Relaxed crystal structures

GdCoSi (P4/nmm), relaxed in r2SCAN:
{"group": "P4/nmm", "origin": 2, "cell": {"a": 3.897, "c": 6.925}, "sites": [["Gd", "2c", 0.25, 0.25, 0.3275], ["Co", "2a", 0.75, 0.25, 0], ["Si", "2c", 0.25, 0.25, 0.823]]}

ScRhSi (Pnma), relaxed in r2SCAN:
{"group": "Pnma", "cell": {"a": 6.513, "b": 4.059, "c": 7.22}, "sites": [["Sc", "4c", 0.0074, 0.25, 0.6905], ["Rh", "4c", 0.1557, 0.25, 0.0636], ["Si", "4c", 0.7872, 0.25, 0.1135]]}

ScCoGe (Pnma), relaxed in r2SCAN:
{"group": "Pnma", "cell": {"a": 6.479, "b": 4.046, "c": 6.937}, "sites": [["Sc", "4c", -0.0062, 0.25, 0.7011], ["Co", "4c", 0.1506, 0.25, 0.0592], ["Ge", "4c", 0.7866, 0.25, 0.1091]]}

ScCoSi (P-62m), relaxed in r2SCAN:
{"group": "P-62m", "cell": {"a": 6.339, "c": 3.718}, "sites": [["Sc", "3g", 0.5782, 0, 0.5], ["Co", "3f", 0.2347, 0, 0], ["Si", "2c", "1/3", "2/3", 0], ["Si", "1b", 0, 0, 0.5]]}

ScCoSi (P4/nmm), relaxed in r2SCAN:
{"group": "P4/nmm", "origin": 2, "cell": {"a": 3.778, "c": 6.331}, "sites": [["Sc", "2c", 0.25, 0.25, 0.3184], ["Co", "2a", 0.75, 0.25, 0], ["Si", "2c", 0.25, 0.25, 0.7919]]}

ScCoSi (P63/mmc), relaxed in r2SCAN:
{"group": "P6_3/mmc", "cell": {"a": 4.067, "c": 6.147}, "sites": [["Sc", "2a", 0, 0, 0], ["Co", "2c", "1/3", "2/3", 0.25], ["Si", "2d", "1/3", "2/3", 0.75]]}

YCoSi (Pnma), relaxed in r2SCAN:
{"group": "Pnma", "cell": {"a": 6.907, "b": 4.208, "c": 6.932}, "sites": [["Y", "4c", -0.0192, 0.25, 0.693], ["Co", "4c", 0.1526, 0.25, 0.069], ["Si", "4c", 0.8059, 0.25, 0.1031]]}

ScCoSi (P-62m), relaxed in r2SCAN:
{"group": "P-62m", "cell": {"a": 6.428, "c": 3.612}, "sites": [["Sc", "3g", 0.5917, 0, 0.5], ["Si", "3f", 0.2423, 0, 0], ["Co", "2c", "1/3", "2/3", 0], ["Co", "1b", 0, 0, 0.5]]}

ScCoSi (P-62m), no spin, relaxed in r2SCAN:
{"group": "P-62m", "cell": {"a": 6.358, "c": 3.643}, "sites": [["Sc", "3g", 0.5879, 0, 0.5], ["Si", "3f", 0.2436, 0, 0], ["Co", "2c", "1/3", "2/3", 0], ["Co", "1b", 0, 0, 0.5]]}
